Relaxed point defects in SeS3P2Br2Zn8 (P1)

Each is one defect in a periodic cell, named by the atoms that it adds and removes. Nearby atoms may have rearranged, and its site needn't be the most stable one. Unless it was free, the lattice is the bulk crystal's, which may come from another functional.

P in place of one Br atom (Br7P9S12Se4Zn32, charge -1, atomic moments summing to 0.6 μB), relaxed in r2SCAN:
64
Lattice="7.9221 6.7919 -6.461 7.9231 -6.7879 6.4666 7.9186 -6.8001 -6.4738" pbc="T T T"
Zn 16.089 -0.976 -10.508
Br 13.835 -2.293 -9.699
S 17.878 -2.265 -9.703
Zn 15.615 -5.734 -7.437
Zn 10.027 -2.03 -7.394
Zn 17.918 -2.02 -7.381
Zn 12.122 0.934 -7.364
Zn 9.983 4.828 -7.382
Zn 13.767 -2.312 -7.009
S 13.844 -4.574 -6.471
Br 9.913 -4.523 -6.459
Br 17.844 -4.541 -6.456
P 11.891 -1.137 -6.456
Br 9.915 2.273 -6.458
Se 15.849 -1.191 -6.429
Se 7.883 5.578 -6.432
Zn 19.6 -7.755 -4.212
Zn 11.655 -7.745 -4.207
Zn 5.984 -4.817 -4.153
Zn 5.999 1.974 -4.162
Zn 16.039 -7.706 -4.057
Zn 13.838 -4.519 -4.078
Zn 11.959 -1.195 -4.138
Zn 8.227 -0.953 -4.048
Zn 15.76 -1.117 -3.879
Zn 9.844 -4.517 -3.67
Zn 17.769 -4.478 -3.672
Zn 9.893 2.242 -3.74
S 17.835 -8.997 -3.255
S 11.911 1.116 -3.261
Br 13.847 -9.069 -3.218
P 7.908 -5.65 -3.234
S 11.871 -5.63 -3.242
P 15.795 -5.563 -3.241
S 19.798 -5.61 -3.233
Br 5.914 -2.285 -3.219
P 13.901 -2.329 -3.22
S 9.978 -2.243 -3.235
S 17.829 -2.203 -3.223
P 7.933 1.158 -3.237
Zn 7.684 -5.784 -0.966
Zn 15.572 -5.718 -0.97
Zn 12.139 -5.849 -0.925
Zn 13.724 -2.329 -0.924
Zn 10.041 -1.984 -0.926
Zn 12.128 0.917 -0.939
Zn 4.205 0.958 -0.918
Zn 13.736 -9.109 -0.497
Zn 5.816 -2.313 -0.53
S 13.846 -11.368 -0.012
Se 15.846 -7.967 -0.006
P 11.871 -7.913 0.002
S 5.928 -4.567 0.003
Br 9.912 -4.518 0.004
S 13.826 -4.535 0.002
Se 7.923 -1.181 0.002
P 3.959 -1.114 -0.002
P 11.935 -1.147 0.002
Zn 11.588 -7.719 2.263
Zn 6.011 -4.857 2.34
Zn 9.847 -4.503 2.719
P 7.951 -5.665 3.227
S 11.887 -5.586 3.221
Zn 7.703 -5.776 5.498

P in place of one Zn atom (Br8P9S12Se4Zn31, charge +3), loosely relaxed in r2SCAN:
64
Lattice="7.9221 6.7919 -6.461 7.9231 -6.7879 6.4666 7.9186 -6.8001 -6.4738" pbc="T T T"
Zn 16.037 -1.013 -10.313
S 17.865 -2.253 -9.685
Br 13.84 -2.28 -9.602
Zn 10.107 4.622 -7.47
Zn 10.015 -2.025 -7.396
Zn 17.988 -1.979 -7.37
Zn 12.152 0.913 -7.411
Zn 13.744 -2.356 -6.819
Br 9.845 -4.556 -6.486
S 13.835 -4.631 -6.497
Br 17.91 -4.6 -6.498
Br 9.895 2.251 -6.474
Se 15.861 -1.217 -6.439
P 11.879 -1.135 -6.443
Zn 11.645 -7.776 -4.195
Zn 13.887 -5.064 -4.241
Zn 5.981 -4.814 -4.154
Zn 11.465 -0.839 -4.237
Zn 19.702 -7.819 -4.084
Zn 16.304 -0.865 -4.089
Zn 16.104 -7.743 -4.033
Zn 8.089 -1 -4.027
Zn 5.961 2.06 -3.967
Zn 17.797 -4.55 -3.84
Zn 9.827 -4.515 -3.821
Zn 9.842 2.289 -3.702
Br 13.845 -9.076 -3.258
S 17.899 -9.02 -3.259
P 7.912 -5.633 -3.266
S 11.851 -5.602 -3.299
P 15.845 -5.603 -3.264
S 19.816 -5.644 -3.278
S 17.931 -2.276 -3.289
P 7.918 1.149 -3.284
Br 5.914 -2.284 -3.214
S 9.916 -2.248 -3.246
S 11.874 1.201 -3.229
Br 13.779 -2.242 -2.859
Zn 15.575 -12.428 -1.009
Zn 7.655 -5.775 -0.994
Zn 11.968 -5.814 -1.012
Zn 15.761 -5.775 -1.011
Zn 10.011 -2.135 -0.951
Zn 7.696 1.004 -1.013
Zn 4.144 0.94 -0.947
Zn 12.149 0.994 -0.939
Zn 13.751 -9.077 -0.623
P 13.741 -2.282 -0.559
Zn 5.809 -2.296 -0.512
S 13.823 -11.334 -0.008
Se 15.836 -7.964 -0.001
P 11.943 -7.841 -0.006
S 5.914 -4.564 -0.031
Br 9.911 -4.521 -0.016
S 13.769 -4.28 -0.02
Se 15.669 -1.283 0.021
Se 7.979 -1.198 0.01
P 11.993 -1.199 0.01
P 3.907 -1.111 0.006
Zn 11.745 -7.742 2.268
Zn 5.981 -4.825 2.278
Zn 9.835 -4.484 2.755
P 7.91 -5.624 3.217
S 11.86 -5.584 3.206

P in place of one Zn atom (Br8P9S12Se4Zn31, charge +1), loosely relaxed in r2SCAN:
64
Lattice="7.9221 6.7919 -6.461 7.9231 -6.7879 6.4666 7.9186 -6.8001 -6.4738" pbc="T T T"
Zn 16.08 -0.997 -10.511
Br 13.852 -2.328 -9.702
S 17.887 -2.256 -9.709
Zn 15.565 -5.675 -7.475
Zn 10.064 -2.071 -7.368
Zn 17.954 -1.915 -7.423
Zn 12.051 0.944 -7.404
Zn 10.026 4.799 -7.431
Zn 13.76 -2.294 -6.981
S 13.804 -4.546 -6.456
Br 17.9 -4.421 -6.498
Se 15.87 -1.168 -6.452
P 11.898 -1.117 -6.456
Br 9.891 2.276 -6.467
Br 9.91 -4.577 -6.405
Se 7.974 -1.256 -6.433
Zn 11.725 -7.869 -4.203
Zn 19.598 -7.777 -4.193
Zn 11.651 -0.971 -4.194
Zn 16.147 -7.735 -4.079
Zn 6.017 -4.829 -4.147
Zn 14.016 -4.8 -4.148
Zn 5.953 1.945 -4.124
Zn 8.162 -1.004 -3.992
Zn 16.126 -0.954 -4.033
Zn 17.86 -4.495 -3.807
Zn 9.858 -4.548 -3.66
Zn 9.863 2.261 -3.727
P 15.939 -5.619 -3.271
S 19.837 -5.63 -3.265
Br 5.902 -2.266 -3.261
S 17.951 -2.208 -3.305
P 7.915 1.154 -3.272
Br 13.887 -9.099 -3.245
S 17.873 -9.023 -3.205
P 7.928 -5.677 -3.217
S 9.964 -2.276 -3.206
Br 13.841 -2.326 -3.22
S 11.872 1.158 -3.23
S 12.015 -5.735 -3.102
Zn 15.778 -5.874 -1.024
Zn 7.6 -5.719 -0.95
Zn 15.537 -12.614 -0.918
P 12.014 -5.703 -0.853
Zn 9.962 -2.012 -0.887
Zn 12.109 0.903 -0.912
Zn 4.158 0.981 -0.931
Zn 13.844 -9.124 -0.638
Zn 13.702 -2.386 -0.582
Zn 5.816 -2.289 -0.498
P 12.016 -7.773 -0.126
S 13.875 -4.76 -0.121
S 13.798 -11.348 -0.001
S 5.809 -4.553 -0.006
Se 15.814 -1.292 0.011
P 11.872 -1.174 0.011
P 3.949 -1.087 -0.005
Se 7.885 -1.074 -0.018
Br 9.356 -4.272 0.227
Zn 11.708 -7.661 2.217
Zn 5.982 -4.889 2.298
Zn 9.739 -4.473 2.76
S 11.834 -5.554 3.194
P 7.876 -5.676 3.303

P in place of one Zn atom (Br8P9S12Se4Zn31, charge +2, atomic moments summing to 0.6 μB), loosely relaxed in r2SCAN:
64
Lattice="7.9221 6.7919 -6.461 7.9231 -6.7879 6.4666 7.9186 -6.8001 -6.4738" pbc="T T T"
Zn 16.061 -1.009 -10.318
S 17.89 -2.255 -9.691
Br 13.843 -2.287 -9.634
Zn 9.978 -2.012 -7.419
Zn 17.997 -1.982 -7.38
Zn 12.144 0.935 -7.421
Zn 10.039 4.67 -7.426
Zn 13.74 -2.334 -6.872
S 13.843 -4.611 -6.504
Br 17.921 -4.606 -6.48
Br 9.842 -4.547 -6.472
Se 15.871 -1.207 -6.5
P 11.853 -1.125 -6.51
Br 9.902 2.262 -6.458
Zn 11.616 -0.937 -4.251
Zn 11.671 -7.745 -4.198
Zn 5.985 -4.813 -4.154
Zn 13.901 -4.811 -4.187
Zn 19.676 -7.81 -4.064
Zn 16.113 -0.971 -4.088
Zn 16.08 -7.728 -4.036
Zn 8.136 -0.983 -4.017
Zn 5.955 2.026 -3.966
Zn 9.848 -4.505 -3.774
Zn 17.765 -4.53 -3.79
Zn 9.856 2.276 -3.714
Br 13.822 -2.252 -3.481
S 17.87 -9.033 -3.276
P 7.919 -5.627 -3.264
S 11.876 -5.587 -3.276
S 19.806 -5.626 -3.287
S 17.873 -2.257 -3.258
Br 13.842 -9.079 -3.24
P 15.82 -5.604 -3.246
Br 5.919 -2.289 -3.21
S 9.952 -2.238 -3.236
P 7.926 1.153 -3.249
S 11.878 1.16 -3.24
Zn 15.577 -12.472 -1.006
Zn 7.662 -5.764 -0.991
Zn 12.012 -5.81 -0.981
Zn 15.7 -5.721 -0.981
Zn 7.708 1.019 -0.975
Zn 10.041 -2.12 -0.932
Zn 4.161 0.944 -0.916
Zn 12.16 0.939 -0.946
Zn 13.738 -9.086 -0.579
Zn 5.809 -2.297 -0.509
P 13.766 -2.321 -0.529
S 13.824 -11.351 -0.01
Se 15.82 -7.946 0.01
P 11.93 -7.847 0.02
S 5.914 -4.567 -0.016
Br 9.913 -4.53 -0.002
Se 7.98 -1.201 0.011
P 12.01 -1.222 0.046
P 3.908 -1.117 0.005
S 13.799 -4.353 0.062
Se 15.699 -1.27 0.072
Zn 11.69 -7.75 2.292
Zn 5.983 -4.838 2.306
Zn 9.823 -4.514 2.764
P 7.91 -5.668 3.216
S 11.852 -5.598 3.235

Zn in place of one Br atom (Br7P8S12Se4Zn33, charge -1), relaxed in r2SCAN:
64
Lattice="7.9221 6.7919 -6.461 7.9231 -6.7879 6.4666 7.9186 -6.8001 -6.4738" pbc="T T T"
Zn 15.984 -0.991 -10.438
Br 13.821 -2.336 -9.683
S 17.864 -2.228 -9.746
Zn 10.81 -2.847 -7.606
Zn 11.961 -5.315 -7.54
Zn 17.99 -2.021 -7.433
Zn 12.072 0.936 -7.369
Zn 10.023 4.893 -7.384
Zn 13.89 -2.242 -6.786
S 13.956 -4.531 -6.467
Br 17.836 -4.516 -6.476
Se 8.117 -1.379 -6.535
P 11.92 -1.158 -6.482
Br 9.936 2.315 -6.484
Se 15.961 -1.105 -6.364
Se 7.873 5.555 -6.405
Zn 9.866 -4.762 -6.34
Zn 19.581 -7.774 -4.25
Zn 11.566 -7.626 -4.286
Zn 13.868 -4.879 -4.152
Zn 8.189 -0.968 -4.157
Zn 11.614 -1.021 -4.218
Zn 6.04 1.947 -4.234
Zn 5.917 -4.865 -4.132
Zn 16.099 -7.792 -4.029
Zn 9.589 -4.583 -3.909
Zn 16.127 -0.906 -3.927
Zn 9.868 2.281 -3.785
Zn 17.728 -4.532 -3.707
Br 13.807 -9.052 -3.255
S 17.915 -9.071 -3.301
S 11.792 -5.535 -3.267
S 9.9 -2.305 -3.263
P 7.95 1.133 -3.278
S 11.882 1.149 -3.271
P 15.809 -5.676 -3.238
S 19.74 -5.643 -3.235
Br 5.892 -2.294 -3.199
Br 13.868 -2.28 -3.224
S 17.893 -2.249 -3.222
P 7.766 -5.697 -3.109
Zn 15.623 -5.953 -0.975
Zn 12.106 -5.86 -0.975
Zn 9.988 -2.053 -0.963
Zn 7.719 1.028 -1.001
Zn 7.561 -5.68 -0.857
Zn 12.076 0.926 -0.95
Zn 15.566 -12.529 -0.792
Zn 13.726 -2.364 -0.558
Zn 13.853 -9.06 -0.457
Zn 5.693 -2.125 -0.49
S 13.884 -4.624 -0.08
P 3.88 -0.745 -0.092
S 13.739 -11.359 0.024
P 11.927 -7.93 -0.043
Br 9.879 -4.533 -0.02
Se 7.908 -1.198 0.005
P 11.867 -1.151 -0.045
S 5.791 -4.448 0.061
Zn 11.709 -7.807 2.228
Zn 6.016 -4.767 2.387
Zn 9.899 -4.536 2.697
S 11.943 -5.641 3.055
P 7.951 -5.582 3.375

Zn in place of one Br atom (Br7P8S12Se4Zn33, charge -3), relaxed in r2SCAN:
64
Lattice="7.9221 6.7919 -6.461 7.9231 -6.7879 6.4666 7.9186 -6.8001 -6.4738" pbc="T T T"
Zn 16.044 -0.903 -10.517
S 17.867 -2.222 -9.773
Br 13.839 -2.304 -9.671
Zn 10.901 -2.841 -7.451
Zn 18.007 -2.033 -7.465
Zn 12.107 0.963 -7.451
Zn 15.681 -5.773 -7.444
Zn 12.003 -5.271 -7.364
Zn 9.969 5.018 -7.38
Zn 13.902 -2.229 -6.811
Zn 9.732 -4.776 -6.501
Br 17.841 -4.514 -6.455
Se 8.095 -1.374 -6.487
P 11.976 -1.075 -6.455
Se 15.978 -1.088 -6.502
Br 9.941 2.32 -6.482
S 14.045 -4.502 -6.408
Zn 19.525 -7.839 -4.232
Zn 11.634 -7.631 -4.245
Zn 5.997 -4.905 -4.224
Zn 9.836 -4.505 -4.175
Zn 11.585 -0.991 -4.204
Zn 13.897 -4.854 -4.091
Zn 8.183 -0.954 -4.109
Zn 16.11 -0.939 -4.073
Zn 5.944 1.928 -4.136
Zn 16.122 -7.8 -3.972
Zn 9.803 2.297 -3.791
Zn 17.752 -4.521 -3.681
Br 13.788 -9.055 -3.278
S 19.781 -5.644 -3.3
S 11.807 1.182 -3.286
S 17.88 -9.078 -3.223
P 15.84 -5.668 -3.191
P 7.924 -5.58 -3.233
S 11.875 -5.573 -3.194
Br 5.898 -2.272 -3.219
S 9.909 -2.258 -3.236
Br 13.813 -2.331 -3.21
S 17.864 -2.227 -3.217
P 7.907 1.151 -3.25
Zn 15.678 -12.477 -0.981
Zn 7.664 -5.608 -0.985
Zn 12.148 0.888 -0.988
Zn 15.623 -5.952 -0.928
Zn 12.058 -5.852 -0.91
Zn 9.984 -2.104 -0.94
Zn 5.687 -2.055 -0.553
Zn 13.695 -2.415 -0.511
Zn 13.836 -9.075 -0.429
Br 9.89 -4.523 -0.053
S 5.809 -4.389 -0.112
P 3.874 -0.725 -0.053
S 13.758 -11.373 -0.049
P 11.912 -7.942 -0.011
S 13.866 -4.666 -0.001
Se 7.913 -1.192 0.037
P 11.851 -1.159 -0.034
Se 15.731 -1.24 0.022
Zn 5.881 -4.837 2.162
Zn 11.678 -7.739 2.256
P 7.701 -5.691 3.16
S 11.888 -5.653 3.178
Zn 9.685 -4.64 3.808

Zn in place of one Br atom (Br7P8S12Se4Zn33, charge -2, atomic moments summing to 0.5 μB), relaxed in r2SCAN:
64
Lattice="7.9221 6.7919 -6.461 7.9231 -6.7879 6.4666 7.9186 -6.8001 -6.4738" pbc="T T T"
Zn 16.014 -0.942 -10.497
S 17.865 -2.22 -9.763
Br 13.833 -2.324 -9.685
Zn 10.843 -2.904 -7.555
Zn 11.908 -5.279 -7.47
Zn 17.985 -2.025 -7.453
Zn 12.073 0.936 -7.4
Zn 9.979 4.942 -7.364
Zn 13.866 -2.255 -6.787
Br 17.824 -4.522 -6.466
Se 8.092 -1.385 -6.504
P 11.91 -1.14 -6.483
Br 9.936 2.318 -6.476
S 13.976 -4.535 -6.44
Se 15.95 -1.12 -6.421
Zn 9.769 -4.764 -6.321
Zn 11.573 -7.604 -4.282
Zn 19.567 -7.787 -4.231
Zn 5.976 -4.887 -4.183
Zn 11.601 -1.012 -4.219
Zn 6.01 1.933 -4.187
Zn 13.896 -4.881 -4.13
Zn 8.195 -0.953 -4.133
Zn 16.102 -7.807 -3.999
Zn 9.735 -4.531 -3.955
Zn 16.102 -0.938 -3.984
Zn 9.855 2.29 -3.791
Zn 17.741 -4.534 -3.7
Br 13.811 -9.061 -3.26
S 17.908 -9.089 -3.273
S 19.773 -5.635 -3.263
P 7.942 1.145 -3.257
S 11.863 1.157 -3.277
P 15.833 -5.683 -3.21
S 11.864 -5.565 -3.193
Br 5.885 -2.279 -3.209
S 9.908 -2.258 -3.213
Br 13.849 -2.3 -3.218
S 17.868 -2.251 -3.209
P 7.854 -5.642 -3.148
Zn 12.115 0.907 -0.961
Zn 7.725 1.027 -0.981
Zn 15.706 -12.439 -0.873
Zn 15.647 -5.957 -0.945
Zn 12.152 -5.902 -0.932
Zn 7.56 -5.682 -0.907
Zn 9.974 -2.036 -0.928
Zn 13.71 -2.389 -0.53
Zn 5.672 -2.108 -0.526
Zn 13.832 -9.09 -0.436
P 3.869 -0.736 -0.089
S 13.754 -11.382 -0.018
P 11.909 -7.96 -0.013
S 13.902 -4.648 -0.038
Br 9.878 -4.533 -0.028
S 5.779 -4.433 -0.006
Se 7.89 -1.199 0.03
P 11.862 -1.153 -0.026
Se 15.748 -1.224 0.026
Zn 11.682 -7.798 2.255
Zn 5.979 -4.801 2.299
Zn 9.84 -4.558 2.701
S 11.908 -5.644 3.086
P 7.877 -5.624 3.264

Zn in place of one S atom (Br8P8S11Se4Zn33, charge +4), relaxed in r2SCAN:
64
Lattice="7.9221 6.7919 -6.461 7.9231 -6.7879 6.4666 7.9186 -6.8001 -6.4738" pbc="T T T"
Zn 16.181 -0.947 -10.546
Br 13.826 -2.292 -9.709
S 17.923 -2.232 -9.739
S 11.907 1.161 -9.695
Zn 10.059 -1.493 -7.867
Zn 18.002 -2.039 -7.458
Zn 12.026 1.015 -7.366
Zn 10.078 4.771 -7.359
Zn 13.808 -1.887 -7.29
Br 17.875 -4.588 -6.456
Se 7.994 -1.28 -6.466
Br 9.946 2.254 -6.454
Se 7.975 5.55 -6.456
Br 9.982 -4.769 -6.395
Se 15.903 -1.321 -6.425
P 11.851 -1.161 -6.427
Zn 10.056 -2.517 -5.564
Zn 19.636 -7.67 -4.331
Zn 11.754 -7.776 -4.157
Zn 15.978 -7.772 -4.086
Zn 6.016 -4.849 -4.144
Zn 11.791 -0.865 -4.057
Zn 6.009 1.962 -4.114
Zn 16.152 -0.968 -4.002
Zn 8.084 -0.938 -3.949
Zn 9.904 2.325 -3.777
Zn 17.843 -4.491 -3.746
S 17.884 -8.995 -3.47
Zn 13.926 -4.74 -3.495
Zn 9.844 -4.634 -3.428
Br 5.966 -2.289 -3.253
S 9.98 -2.252 -3.255
Br 13.843 -2.256 -3.258
Br 13.889 -9.088 -3.232
P 7.89 -5.697 -3.176
P 15.94 -5.659 -3.237
S 11.894 -5.645 -3.167
S 17.915 -2.246 -3.208
P 7.971 1.219 -3.248
S 11.916 1.255 -3.247
Zn 3.92 0.599 -1.221
Zn 8.232 0.744 -1.086
Zn 7.697 -5.855 -0.917
Zn 15.726 -5.726 -0.945
Zn 12.155 0.955 -0.944
Zn 12.167 -5.921 -0.845
Zn 5.819 -2.445 -0.652
Zn 10.062 -2.177 -0.672
Zn 13.753 -9.215 -0.577
Zn 13.82 -2.372 -0.441
P 11.964 -1.139 -0.094
S 13.875 -11.419 0.011
P 11.934 -7.998 -0.013
S 5.919 -4.66 -0.012
Br 9.936 -4.612 0.012
S 13.913 -4.63 0.022
Se 7.909 -1.321 -0.014
P 4.069 -1.189 0.054
Zn 11.674 -7.81 2.222
Zn 6.033 -4.821 2.3
Zn 9.818 -4.518 2.739
S 11.874 -5.6 3.111
P 7.927 -5.653 3.239
Zn 7.639 -5.837 5.483

Zn in place of one S atom (Br8P8S11Se4Zn33, charge -2), relaxed in r2SCAN:
64
Lattice="7.9221 6.7919 -6.461 7.9231 -6.7879 6.4666 7.9186 -6.8001 -6.4738" pbc="T T T"
Zn 16.349 -0.518 -10.556
Br 13.785 -2.223 -9.682
S 17.799 -2.108 -9.661
S 11.909 1.137 -9.691
Zn 9.919 -1.956 -7.572
Zn 9.972 4.8 -7.357
Zn 12.018 -5.818 -7.337
Zn 17.863 -1.948 -7.335
Zn 12.03 0.972 -7.323
Zn 13.598 -2.327 -7.006
Br 9.836 -4.539 -6.68
S 13.817 -4.578 -6.464
Br 17.779 -4.479 -6.451
Se 15.721 -1.175 -6.486
P 11.746 -1.122 -6.479
Br 9.878 2.321 -6.445
Se 7.905 5.66 -6.377
Zn 10.649 -2.067 -4.699
Zn 19.56 -7.772 -4.252
Zn 11.704 -7.824 -4.166
Zn 14.101 -4.813 -4.17
Zn 16.04 -7.742 -4.083
Zn 5.989 -4.822 -4.099
Zn 5.975 2.044 -4.078
Zn 15.982 -0.983 -4.047
Zn 8.351 -0.938 -4.047
Zn 17.884 -4.479 -3.764
Zn 9.828 2.363 -3.629
S 17.817 -9.075 -3.364
Br 13.861 -9.105 -3.212
P 15.995 -5.623 -3.248
P 8.045 -5.249 -3.195
Zn 11.223 -3.85 -3.194
Br 5.707 -2.26 -3.154
S 17.793 -2.216 -3.204
S 3.949 1.194 -3.202
P 7.906 1.185 -3.248
S 11.787 1.268 -3.241
S 12.277 -5.854 -3.065
Zn 9.005 -3.065 -3.135
Br 13.942 -2.348 -3.142
Zn 10.085 -2.299 -1.138
Zn 15.578 -12.535 -1.005
Zn 7.655 -5.696 -0.981
Zn 15.583 -5.681 -1.013
Zn 12.069 0.95 -1.004
Zn 7.647 0.974 -0.991
Zn 12.231 -5.937 -0.741
Zn 13.712 -9.155 -0.491
Zn 5.805 -2.275 -0.498
Zn 13.695 -2.24 -0.465
Se 15.75 -7.907 -0.089
P 11.773 -1.11 -0.058
S 13.808 -11.405 0.027
S 5.863 -4.553 0.01
Se 7.924 -1.217 0.011
P 3.921 -1.105 0.038
P 11.849 -7.995 0.099
S 13.866 -4.506 0.058
Br 9.934 -4.786 0.196
Zn 5.857 -4.863 2.341
Zn 11.627 -7.748 2.36
Zn 9.793 -4.586 2.744
P 7.824 -5.656 3.207

Zn in place of one S atom (Br8P8S11Se4Zn33, charge -4), relaxed in r2SCAN:
64
Lattice="7.9221 6.7919 -6.461 7.9231 -6.7879 6.4666 7.9186 -6.8001 -6.4738" pbc="T T T"
Zn 16.1 -0.872 -10.486
Br 13.817 -2.306 -9.656
S 17.816 -2.221 -9.668
Zn 9.999 -1.964 -7.392
Zn 12.142 0.927 -7.428
Zn 11.986 -5.833 -7.343
Zn 17.916 -2.019 -7.347
Zn 9.973 4.745 -7.333
Zn 13.654 -2.311 -6.931
Br 9.86 -4.556 -6.609
S 13.778 -4.593 -6.442
Br 17.782 -4.499 -6.449
Se 15.804 -1.228 -6.414
Se 7.904 -1.14 -6.417
P 11.849 -1.059 -6.4
Br 9.857 2.292 -6.43
Se 7.884 5.618 -6.411
Zn 19.55 -7.765 -4.314
Zn 11.646 -7.774 -4.159
Zn 16.084 -7.768 -4.095
Zn 5.876 -4.928 -4.11
Zn 13.935 -4.946 -4.133
Zn 11.131 -0.954 -4.116
Zn 5.969 1.968 -4.119
Zn 16.037 -0.955 -3.992
Zn 17.73 -4.455 -3.772
Zn 8.682 -1.047 -3.838
Zn 11.158 -3.433 -3.63
Zn 9.781 2.247 -3.592
S 19.682 -5.631 -3.264
Zn 8.748 -3.44 -3.344
Br 13.886 -9.071 -3.19
S 17.867 -9.05 -3.25
P 15.887 -5.663 -3.236
P 7.826 -5.608 -3.17
S 17.828 -2.203 -3.192
P 7.85 1.091 -3.224
S 11.898 1.36 -3.219
S 12.004 -5.76 -3.141
Br 5.624 -2.365 -3.121
Br 14.094 -2.373 -3.125
Zn 10.185 -1.918 -1.888
Zn 15.625 -12.514 -0.967
Zn 15.544 -5.779 -0.982
Zn 7.583 0.949 -0.966
Zn 12.18 0.893 -0.962
Zn 7.644 -5.769 -0.916
Zn 12.097 -5.882 -0.839
Zn 13.79 -9.091 -0.463
Zn 13.651 -2.25 -0.499
Zn 5.834 -2.232 -0.471
P 11.712 -1.155 -0.112
S 13.836 -11.373 0.031
S 5.891 -4.524 0.011
S 13.809 -4.537 0.024
Se 7.962 -1.235 -0.002
P 11.876 -7.963 0.059
Br 9.885 -4.708 0.126
P 3.91 -1.123 0.05
Zn 11.66 -7.768 2.323
Zn 5.96 -4.773 2.317
Zn 9.816 -4.53 2.688
P 7.874 -5.619 3.233
S 11.852 -5.613 3.249

Zn in place of one S atom (Br8P8S11Se4Zn33, charge +3, atomic moments summing to 0.5 μB), loosely relaxed in r2SCAN:
64
Lattice="7.9221 6.7919 -6.461 7.9231 -6.7879 6.4666 7.9186 -6.8001 -6.4738" pbc="T T T"
Zn 16.17 -0.953 -10.518
Br 13.85 -2.313 -9.71
S 17.921 -2.242 -9.718
S 11.931 1.13 -9.728
Zn 9.941 -0.728 -7.996
Zn 17.974 -2.025 -7.438
Zn 12.025 0.976 -7.391
Zn 13.778 -1.934 -7.272
Zn 10.074 4.775 -7.338
Br 9.981 -4.8 -6.383
Br 17.881 -4.585 -6.433
Se 7.876 -1.291 -6.364
Se 15.879 -1.305 -6.427
P 11.851 -1.172 -6.415
Br 9.957 2.322 -6.397
Se 7.966 5.552 -6.436
Zn 9.982 -2.446 -5.936
Zn 19.558 -7.751 -4.321
Zn 16.065 -7.854 -4.081
Zn 11.752 -7.771 -4.132
Zn 6.036 -4.861 -4.148
Zn 11.805 -0.881 -4.095
Zn 6.026 1.947 -4.117
Zn 16.143 -0.995 -3.995
Zn 8.078 -0.946 -3.917
Zn 17.858 -4.515 -3.733
Zn 9.911 2.305 -3.749
Zn 13.963 -4.794 -3.604
Zn 9.876 -4.612 -3.548
S 17.907 -9.025 -3.288
S 9.983 -2.262 -3.348
Br 13.895 -9.098 -3.22
P 7.924 -5.679 -3.179
P 15.973 -5.724 -3.235
S 11.912 -5.649 -3.151
Br 5.932 -2.306 -3.201
Br 13.879 -2.287 -3.211
S 17.911 -2.267 -3.188
P 7.972 1.211 -3.197
S 11.924 1.232 -3.223
Zn 3.966 0.597 -1.209
Zn 8.213 0.748 -1.029
Zn 7.717 -5.828 -0.92
Zn 15.757 -5.773 -0.934
Zn 10.075 -2.183 -0.882
Zn 12.167 0.911 -0.928
Zn 12.159 -5.909 -0.823
Zn 13.709 -9.229 -0.569
Zn 5.833 -2.451 -0.603
Zn 13.812 -2.379 -0.45
P 11.931 -1.178 -0.083
S 13.874 -11.432 0.007
P 11.908 -7.994 0.001
S 5.907 -4.674 -0.005
Br 9.943 -4.598 0.009
S 13.942 -4.641 0.02
Se 7.95 -1.354 -0.008
P 4.071 -1.188 0.076
Zn 11.675 -7.831 2.245
Zn 6.031 -4.836 2.313
Zn 9.826 -4.498 2.772
S 11.885 -5.615 3.121
P 7.939 -5.668 3.235
Zn 7.646 -5.845 5.479

Zn in place of one S atom (Br8P8S11Se4Zn33, charge -1, atomic moments summing to 0.5 μB), relaxed in r2SCAN:
64
Lattice="7.9221 6.7919 -6.461 7.9231 -6.7879 6.4666 7.9186 -6.8001 -6.4738" pbc="T T T"
Zn 16.391 -0.496 -10.536
S 17.826 -2.145 -9.687
S 11.894 1.145 -9.708
Br 13.786 -2.212 -9.642
Zn 9.911 -2.06 -7.456
Zn 12.011 -5.813 -7.363
Zn 17.854 -1.967 -7.365
Zn 12.021 0.911 -7.362
Zn 9.987 4.79 -7.36
Zn 13.604 -2.336 -6.944
Br 9.854 -4.532 -6.551
S 13.825 -4.603 -6.477
Br 17.78 -4.51 -6.484
Se 15.728 -1.163 -6.499
Br 9.861 2.291 -6.469
P 11.728 -1.151 -6.429
Se 7.935 5.669 -6.358
Zn 10.851 -1.308 -4.279
Zn 11.712 -7.81 -4.187
Zn 19.583 -7.799 -4.203
Zn 14.053 -4.934 -4.195
Zn 13.732 1.805 -4.157
Zn 16.109 -7.808 -4.117
Zn 5.977 -4.812 -4.127
Zn 16.064 -0.956 -4.069
Zn 8.249 -0.91 -4.101
Zn 5.911 2.038 -4.091
Zn 17.834 -4.505 -3.77
Zn 9.788 2.34 -3.702
S 17.842 -9.094 -3.291
P 15.96 -5.696 -3.269
Zn 9.11 -3.037 -3.284
S 11.69 1.029 -3.293
P 7.853 1.201 -3.267
Br 13.778 -9.16 -3.239
S 12.095 -5.7 -3.17
P 8.051 -5.198 -3.218
Br 5.76 -2.239 -3.194
S 17.824 -2.233 -3.217
Br 13.998 -2.397 -3.107
Zn 11.463 -3.448 -2.952
Zn 15.592 -12.523 -0.974
Zn 7.65 -5.676 -1.004
Zn 15.586 -5.747 -1.016
Zn 10.099 -2.331 -1.015
Zn 12.033 0.891 -0.992
Zn 7.659 0.973 -1.008
Zn 12.25 -5.953 -0.875
Zn 13.658 -9.178 -0.533
Zn 5.799 -2.305 -0.516
Zn 13.755 -2.267 -0.421
Se 15.719 -7.976 -0.089
Se 7.962 -1.272 -0.057
S 13.757 -11.429 -0.012
S 5.828 -4.584 -0.006
S 13.861 -4.548 0.035
P 11.816 -1.158 -0.011
P 3.941 -1.101 0.016
P 11.827 -7.965 0.055
Br 9.891 -4.731 0.164
Zn 11.644 -7.742 2.324
Zn 9.756 -4.571 2.734
P 7.799 -5.662 3.228
S 11.823 -5.594 3.248
